Relaxed structures from a DFT study of CH3CHCH2 adsorbed on Mo(111)

They can include metastable forms and reference structures, such as a clean host or a free molecule. Learned potentials proposed many of the starting structures, and made any amorphous part.

A slab (C3H6Mo84), relaxed in rev-vdW-DF2 with the first 42 atoms held:
93
Lattice="11.7814 0 0 -5.8907 10.203 0 0 0 27.5" pbc="T T F"
Mo 9.257 0.486 6
Mo 1.683 1.943 6
Mo 5.891 3.401 6
Mo -1.683 4.859 6
Mo 2.525 6.316 6
Mo 6.732 7.774 6
Mo -0.841 9.231 6
Mo 6.732 0.972 6.909
Mo -0.841 2.429 6.909
Mo 3.366 3.887 6.909
Mo 7.574 5.344 6.909
Mo 0 6.802 6.909
Mo 4.208 8.26 6.909
Mo -3.366 9.717 6.909
Mo 0 0 7.818
Mo 4.208 1.458 7.818
Mo 8.415 2.915 7.818
Mo 0.842 4.373 7.818
Mo 5.049 5.83 7.818
Mo -2.525 7.288 7.818
Mo 1.683 8.745 7.818
Mo 9.257 0.486 8.727
Mo 1.683 1.943 8.727
Mo 5.891 3.401 8.727
Mo -1.683 4.859 8.727
Mo 2.525 6.316 8.727
Mo 6.732 7.774 8.727
Mo -0.841 9.231 8.727
Mo 6.732 0.972 9.636
Mo -0.841 2.429 9.636
Mo 3.366 3.887 9.636
Mo 7.574 5.344 9.636
Mo 0 6.802 9.636
Mo 4.208 8.26 9.636
Mo -3.366 9.717 9.636
Mo 0 0 10.545
Mo 4.208 1.458 10.545
Mo 8.415 2.915 10.545
Mo 0.842 4.373 10.545
Mo 5.049 5.83 10.545
Mo -2.525 7.288 10.545
Mo 1.683 8.745 10.545
Mo 9.26 0.487 11.47
Mo 1.679 1.943 11.466
Mo 5.891 3.401 11.459
Mo -1.682 4.854 11.469
Mo 2.525 6.316 11.463
Mo 6.73 7.778 11.47
Mo -0.842 9.228 11.465
Mo 6.734 0.967 12.395
Mo -0.845 2.42 12.379
Mo 3.358 3.885 12.388
Mo 7.574 5.335 12.394
Mo 0 6.787 12.396
Mo 4.211 8.263 12.395
Mo -3.369 9.711 12.396
Mo -0.018 0.037 13.317
Mo 4.207 1.453 13.287
Mo 8.426 2.908 13.299
Mo 0.826 4.351 13.301
Mo 5.047 5.833 13.286
Mo -2.53 7.285 13.295
Mo 1.673 8.742 13.292
Mo 1.682 1.94 14.246
Mo 9.245 0.488 14.267
Mo 5.872 3.398 14.254
Mo -1.687 4.843 14.259
Mo 2.525 6.321 14.265
Mo 6.723 7.778 14.286
Mo -0.849 9.218 14.281
Mo 6.73 0.973 15.019
Mo 3.352 3.888 15.011
Mo 7.568 5.322 15.025
Mo 0.001 6.775 15.031
Mo 4.2 8.269 15.022
Mo -3.366 9.725 15.024
Mo -0.862 2.482 15.181
Mo 4.218 1.454 15.738
Mo 5.034 5.823 15.737
Mo -2.541 7.28 15.735
Mo 1.678 8.723 15.741
Mo 8.341 2.916 15.802
Mo 0.884 4.412 15.808
Mo 5.925 10.116 15.771
C 10.046 2.687 17.318
C -0.294 3.05 17.342
H 9.396 3.556 17.624
H -0.197 4.142 17.635
H 9.794 1.79 17.905
H 0.462 1.104 17.978
H 1.671 2.393 18.052
C 0.603 2.183 18.212
H 0.369 2.303 19.285

A slab (C3H6Mo84), relaxed in rev-vdW-DF2 with the first 42 atoms held:
93
Lattice="11.7814 0 0 -5.8907 10.203 0 0 0 27.5" pbc="T T F"
Mo 9.257 0.486 6
Mo 1.683 1.943 6
Mo 5.891 3.401 6
Mo -1.683 4.859 6
Mo 2.525 6.316 6
Mo 6.732 7.774 6
Mo -0.841 9.231 6
Mo 6.732 0.972 6.909
Mo -0.841 2.429 6.909
Mo 3.366 3.887 6.909
Mo 7.574 5.344 6.909
Mo 0 6.802 6.909
Mo 4.208 8.26 6.909
Mo -3.366 9.717 6.909
Mo 0 0 7.818
Mo 4.208 1.458 7.818
Mo 8.415 2.915 7.818
Mo 0.842 4.373 7.818
Mo 5.049 5.83 7.818
Mo -2.525 7.288 7.818
Mo 1.683 8.745 7.818
Mo 9.257 0.486 8.727
Mo 1.683 1.943 8.727
Mo 5.891 3.401 8.727
Mo -1.683 4.859 8.727
Mo 2.525 6.316 8.727
Mo 6.732 7.774 8.727
Mo -0.841 9.231 8.727
Mo 6.732 0.972 9.636
Mo -0.841 2.429 9.636
Mo 3.366 3.887 9.636
Mo 7.574 5.344 9.636
Mo 0 6.802 9.636
Mo 4.208 8.26 9.636
Mo -3.366 9.717 9.636
Mo 0 0 10.545
Mo 4.208 1.458 10.545
Mo 8.415 2.915 10.545
Mo 0.842 4.373 10.545
Mo 5.049 5.83 10.545
Mo -2.525 7.288 10.545
Mo 1.683 8.745 10.545
Mo 9.255 0.489 11.469
Mo 1.685 1.94 11.467
Mo 5.891 3.399 11.469
Mo -1.684 4.86 11.461
Mo 2.523 6.318 11.46
Mo 6.733 7.773 11.469
Mo -0.842 9.231 11.47
Mo 6.736 0.973 12.404
Mo -0.842 2.421 12.387
Mo 3.369 3.884 12.395
Mo 7.564 5.343 12.353
Mo -0.005 6.803 12.386
Mo 4.207 8.251 12.399
Mo -3.365 9.702 12.407
Mo 11.775 0.002 13.297
Mo 4.202 1.45 13.299
Mo 8.402 2.945 13.31
Mo 0.849 4.365 13.291
Mo 5.051 5.823 13.289
Mo -2.546 7.263 13.313
Mo 1.676 8.749 13.293
Mo -1.671 4.851 14.2
Mo 9.239 0.496 14.279
Mo 1.68 1.933 14.286
Mo 5.883 3.4 14.257
Mo 2.512 6.319 14.26
Mo 6.717 7.765 14.256
Mo -0.857 9.229 14.291
Mo 6.744 0.993 15.038
Mo -0.854 2.443 15.022
Mo 3.38 3.901 15.027
Mo -0.012 6.786 15.013
Mo 4.201 8.246 15.023
Mo -3.372 9.684 15.041
Mo 7.544 5.352 15.114
Mo 11.763 0.004 15.734
Mo 4.205 1.438 15.741
Mo 0.846 4.369 15.742
Mo 1.665 8.744 15.739
Mo 8.482 2.909 15.792
Mo 5.023 5.801 15.833
Mo -2.48 7.267 15.79
C 8.171 5.184 17.199
C 6.697 5.366 17.36
H 8.579 4.221 17.621
H 5.225 7.05 17.628
H 6.202 4.439 17.7
H -2.978 5.962 17.702
H 6.892 7.434 18.016
C 6.174 6.6 18.069
H 5.907 6.386 19.117

A slab (C3H6Mo84), relaxed in rev-vdW-DF2 with the first 42 atoms held:
93
Lattice="11.7814 0 0 -5.8907 10.203 0 0 0 27.5" pbc="T T F"
Mo 9.257 0.486 6
Mo 1.683 1.943 6
Mo 5.891 3.401 6
Mo -1.683 4.859 6
Mo 2.525 6.316 6
Mo 6.732 7.774 6
Mo -0.841 9.231 6
Mo 6.732 0.972 6.909
Mo -0.841 2.429 6.909
Mo 3.366 3.887 6.909
Mo 7.574 5.344 6.909
Mo 0 6.802 6.909
Mo 4.208 8.26 6.909
Mo -3.366 9.717 6.909
Mo 0 0 7.818
Mo 4.208 1.458 7.818
Mo 8.415 2.915 7.818
Mo 0.842 4.373 7.818
Mo 5.049 5.83 7.818
Mo -2.525 7.288 7.818
Mo 1.683 8.745 7.818
Mo 9.257 0.486 8.727
Mo 1.683 1.943 8.727
Mo 5.891 3.401 8.727
Mo -1.683 4.859 8.727
Mo 2.525 6.316 8.727
Mo 6.732 7.774 8.727
Mo -0.841 9.231 8.727
Mo 6.732 0.972 9.636
Mo -0.841 2.429 9.636
Mo 3.366 3.887 9.636
Mo 7.574 5.344 9.636
Mo 0 6.802 9.636
Mo 4.208 8.26 9.636
Mo -3.366 9.717 9.636
Mo 0 0 10.545
Mo 4.208 1.458 10.545
Mo 8.415 2.915 10.545
Mo 0.842 4.373 10.545
Mo 5.049 5.83 10.545
Mo -2.525 7.288 10.545
Mo 1.683 8.745 10.545
Mo 9.258 0.488 11.465
Mo 1.683 1.944 11.467
Mo 5.891 3.401 11.462
Mo -1.684 4.857 11.47
Mo 2.523 6.316 11.461
Mo 6.734 7.778 11.466
Mo -0.841 9.233 11.469
Mo 6.732 0.96 12.355
Mo -0.849 2.428 12.402
Mo 3.362 3.876 12.387
Mo 7.575 5.341 12.387
Mo 0.001 6.801 12.401
Mo 4.205 8.258 12.394
Mo -3.36 9.722 12.407
Mo 0.003 0 13.298
Mo 4.229 1.453 13.312
Mo 8.389 2.888 13.311
Mo 0.836 4.367 13.292
Mo 5.042 5.843 13.291
Mo -2.531 7.284 13.296
Mo 1.68 8.753 13.286
Mo 9.25 0.481 14.249
Mo 5.878 3.416 14.203
Mo 1.681 1.938 14.288
Mo -1.694 4.838 14.281
Mo 2.518 6.307 14.264
Mo 6.731 7.782 14.286
Mo -0.84 9.229 14.26
Mo -0.873 2.425 15.034
Mo 3.371 3.882 15.017
Mo 7.556 5.33 15.017
Mo 0.002 6.806 15.023
Mo 4.176 8.269 15.027
Mo -3.344 9.732 15.044
Mo 6.717 0.932 15.117
Mo 0.004 0.009 15.742
Mo 0.832 4.359 15.739
Mo 5.036 5.837 15.739
Mo -2.539 7.27 15.734
Mo 4.192 1.515 15.799
Mo 8.383 2.98 15.782
Mo 1.701 8.742 15.832
C 6.442 1.531 17.2
C 7.114 0.205 17.372
H 7.021 2.407 17.595
H 0.546 8.251 17.567
H 8.148 0.307 17.743
H 5.451 1.623 17.724
H -0.621 9.464 18.043
C 0.466 9.286 18.053
H 0.822 9.118 19.082
